Relaxed surfaces of LaThB4C2 (R-3m)

Miller indices refer to the conventional cell with roughly a = 6.7 Å, c = 23.4 Å. A slab's termination, or an adsorbate's site, needn't be the most stable one. Unless it was free, the lattice is the bulk crystal's, which may come from another functional.

A (0001) slab with La3 beyond the crystal's formula (B24C12La9Th6), relaxed in r2SCAN:
51
Lattice="6.7177 0 0 -3.3588 5.8177 0 0 0 31.6931" pbc="T T F"
La 0 0 7.948
La 3.359 1.939 8.301
La 0 3.878 8.368
B -0.927 1.609 10.022
B 0.927 1.609 10.022
C -1.676 2.911 10.039
C 1.676 2.911 10.039
B -2.429 4.211 10.022
B 2.429 4.211 10.022
B -1.503 5.816 10.022
C 0 5.813 10.039
B 1.503 5.816 10.022
Th 3.359 1.939 11.779
Th 0 3.878 11.987
Th 0 0 12.181
B 2.429 0.321 13.803
B 4.289 0.321 13.803
B 1.492 1.943 13.803
B 5.225 1.943 13.803
B 2.423 3.554 13.803
B 4.295 3.554 13.803
C 0 1.948 13.861
C -1.672 4.844 13.861
C 1.672 4.844 13.861
La 0 3.878 15.621
La 0 0 15.847
La 3.359 1.939 16.072
C 1.687 0.974 17.832
C 5.03 0.974 17.832
C 3.359 3.869 17.832
B -0.936 2.264 17.89
B 0.936 2.264 17.89
B -1.866 3.875 17.89
B 1.866 3.875 17.89
B -0.93 5.496 17.89
B 0.93 5.496 17.89
Th 0 0 19.512
Th 3.359 1.939 19.706
Th 0 3.878 19.914
B 1.856 0.002 21.672
C 3.359 0.004 21.654
B 4.861 0.002 21.672
B 0.93 1.607 21.672
B 5.788 1.607 21.672
C 1.683 2.907 21.654
C 5.034 2.907 21.654
B 2.432 4.209 21.672
B 4.285 4.209 21.672
La 3.359 1.939 23.325
La 0 3.878 23.392
La 0 0 23.745

A (0001) slab with B4La7Th beyond the crystal's formula (B48C22La18Th12), relaxed in r2SCAN:
100
Lattice="6.7177 0 0 0 11.6354 0 0 0 31.6931" pbc="T T F"
La 6.69 0.033 7.953
La 3.342 5.76 7.957
La 3.309 1.953 8.301
La 6.703 7.704 8.295
La 3.345 9.704 8.363
La 6.625 3.805 8.451
C 3.337 0.013 10.034
B 4.848 0.042 10.031
B 0.857 1.63 10.022
B 2.461 4.18 10.034
B 5.202 5.741 10.022
B 1.489 5.805 10.016
B 2.421 7.415 10.003
B 4.266 7.422 9.994
C 1.67 8.72 10.027
C 5.027 8.713 10.027
B 0.915 10.022 10.003
B 5.774 10.015 10.013
B 1.843 11.618 9.994
B 5.812 1.53 10.056
C 1.672 2.895 10.069
B 4.232 4.264 10.056
C 6.708 5.798 10.056
Th 3.408 1.968 11.753
Th 6.713 7.751 11.772
Th 6.694 3.857 12.007
Th 3.363 9.705 11.982
Th 6.705 0.005 12.17
Th 3.356 5.801 12.172
B 2.438 0.327 13.793
B 4.296 0.327 13.8
B 1.505 1.947 13.799
B 5.233 1.938 13.822
B 2.43 3.552 13.809
B 4.295 3.555 13.824
B 0.931 6.14 13.812
B 5.787 6.138 13.803
B 1.866 7.762 13.809
B 4.848 7.758 13.794
B 0.939 9.377 13.804
B 5.785 9.375 13.797
C 1.696 10.665 13.847
C 0.011 1.949 13.867
C 1.661 4.837 13.853
C 5.048 4.843 13.876
C 3.358 7.77 13.854
C 5.027 10.658 13.859
La 0.005 3.878 15.621
La 3.359 9.7 15.613
La 0 0 15.847
La 3.359 5.818 15.847
La 3.359 1.936 16.08
La 6.713 7.758 16.072
C 1.691 0.977 17.834
C 5.022 0.97 17.846
C 3.36 3.865 17.839
C 1.669 6.792 17.817
C 5.056 6.798 17.84
C 6.707 9.686 17.826
B 0.932 2.26 17.896
B 5.778 2.259 17.889
B 1.87 3.878 17.899
B 4.852 3.873 17.884
B 0.931 5.497 17.89
B 5.787 5.495 17.881
B 2.422 8.08 17.869
B 4.288 8.083 17.884
B 1.484 9.698 17.871
B 5.212 9.689 17.894
B 2.421 11.309 17.893
B 4.28 11.308 17.901
Th 3.362 5.835 19.521
Th 0.013 11.63 19.523
Th 3.354 1.93 19.711
Th 0.024 7.778 19.686
Th 0.005 3.884 19.921
Th 3.31 9.667 19.94
C 0.009 5.837 21.637
B 2.486 7.372 21.637
C 5.046 8.741 21.624
B 0.906 10.106 21.637
B 4.875 0.017 21.699
B 0.943 1.62 21.68
B 5.803 1.613 21.69
C 1.69 2.923 21.667
C 5.048 2.915 21.667
B 2.452 4.213 21.699
B 4.297 4.22 21.69
B 5.229 5.831 21.677
B 1.516 5.894 21.671
B 4.256 7.455 21.66
B 5.861 10.005 21.672
B 1.87 11.593 21.662
C 3.381 11.622 21.659
La 0.092 7.831 23.242
La 3.372 1.931 23.33
La 0.015 3.931 23.398
La 3.409 9.682 23.392
La 3.375 5.875 23.736
La 0.028 11.602 23.74

A (0001) slab with Th3 beyond the crystal's formula (B24C12La6Th9), relaxed in r2SCAN:
51
Lattice="6.7177 0 0 -3.3588 5.8177 0 0 0 31.6994" pbc="T T F"
Th 0 0 7.891
Th 3.359 1.939 8.29
Th 0 3.878 8.36
B 1.85 0 9.859
B 4.867 0 9.859
B -0.925 1.603 9.859
B 0.925 1.603 9.859
B -2.433 4.215 9.859
B 2.433 4.215 9.859
C 3.359 0.006 9.952
C 1.685 2.906 9.952
C 5.033 2.906 9.952
La 3.359 1.939 11.792
La 0 3.878 12.002
La 0 0 12.187
C 0 1.933 13.941
C -1.685 4.851 13.941
C 1.685 4.851 13.941
B 2.422 0.326 13.986
B 4.296 0.326 13.986
B 1.493 1.934 13.986
B 5.224 1.934 13.986
B 2.43 3.557 13.986
B 4.287 3.557 13.986
Th 0 3.878 15.619
Th 0 0 15.85
Th 3.359 1.939 16.081
B -0.929 2.261 17.713
B 0.929 2.261 17.713
B -1.865 3.883 17.713
B 1.865 3.883 17.713
B -0.937 5.492 17.713
B 0.937 5.492 17.713
C 1.674 0.967 17.759
C 5.043 0.967 17.759
C 3.359 3.884 17.759
La 0 0 19.513
La 3.359 1.939 19.697
La 0 3.878 19.908
C -1.674 2.912 21.747
C 1.674 2.912 21.747
C 0 5.811 21.747
B 1.85 0 21.841
B 4.867 0 21.841
B -0.925 1.602 21.841
B 0.925 1.602 21.841
B -2.434 4.215 21.841
B 2.434 4.215 21.841
Th 3.359 1.939 23.339
Th 0 3.878 23.409
Th 0 0 23.808

A (0001) slab with La4 beyond the crystal's formula (B48C24La16Th12), relaxed in r2SCAN:
100
Lattice="6.7177 0 0 0 11.6354 0 0 0 31.6931" pbc="T T F"
La 0 11.634 7.916
La 3.359 1.958 8.3
La 0 3.889 8.414
La 0 7.756 8.353
La 3.359 9.674 8.369
C 3.359 0 9.991
B 0.925 1.616 9.997
B 5.793 1.616 9.997
C 1.682 2.931 10.019
C 5.036 2.931 10.019
C 1.683 8.708 10.024
C 5.034 8.708 10.024
B 0.929 10.024 9.993
B 5.789 10.024 9.993
B 1.852 11.634 9.986
B 4.866 11.634 9.986
B 2.428 4.236 10.096
B 4.289 4.236 10.096
C 0 5.818 10.051
B 1.513 5.813 10.101
B 5.205 5.813 10.101
B 2.442 7.411 10.093
B 4.275 7.411 10.093
Th 3.359 1.941 11.761
Th 0 7.757 11.784
Th 0 3.883 11.987
Th 3.359 9.693 11.976
Th 0 0.002 12.164
Th 3.359 5.819 12.189
B 2.428 0.322 13.795
B 4.29 0.322 13.795
B 1.492 1.942 13.798
B 5.226 1.942 13.798
B 2.422 3.552 13.802
B 4.296 3.552 13.802
B 0.931 6.138 13.814
B 5.787 6.138 13.814
B 1.867 7.762 13.813
B 4.851 7.762 13.813
B 0.936 9.374 13.811
B 5.782 9.374 13.811
C 0 1.944 13.857
C 1.67 4.842 13.868
C 5.048 4.842 13.868
C 3.359 7.773 13.864
C 1.687 10.663 13.854
C 5.03 10.663 13.854
La 0 3.873 15.614
La 3.359 9.703 15.614
La 0 0 15.847
La 3.359 5.818 15.847
La 3.359 1.932 16.079
La 0 7.762 16.079
C 1.687 0.973 17.839
C 5.03 0.973 17.839
C 3.359 3.862 17.829
C 1.67 6.794 17.825
C 5.048 6.794 17.825
C 0 9.692 17.836
B 0.936 2.261 17.883
B 5.782 2.261 17.883
B 1.867 3.873 17.88
B 4.851 3.873 17.88
B 0.931 5.497 17.879
B 5.787 5.497 17.879
B 2.422 8.083 17.891
B 4.296 8.083 17.891
B 1.492 9.693 17.895
B 5.226 9.693 17.895
B 2.428 11.313 17.898
B 4.29 11.313 17.898
Th 3.359 5.817 19.504
Th 0 11.634 19.529
Th 3.359 1.942 19.717
Th 0 7.753 19.706
Th 0 3.878 19.909
Th 3.359 9.694 19.932
B 2.442 4.225 21.6
B 4.275 4.225 21.6
C 0 5.817 21.642
B 1.513 5.822 21.592
B 5.205 5.822 21.592
B 2.428 7.4 21.597
B 4.289 7.4 21.597
B 1.852 0.001 21.707
C 3.359 0 21.702
B 4.866 0.001 21.707
B 0.929 1.611 21.7
B 5.789 1.611 21.7
C 1.683 2.927 21.669
C 5.034 2.927 21.669
C 1.682 8.704 21.674
C 5.036 8.704 21.674
B 0.925 10.019 21.697
B 5.793 10.019 21.697
La 3.359 1.962 23.325
La 0 3.879 23.34
La 0 7.746 23.279
La 3.359 9.677 23.393
La 0 0.001 23.777
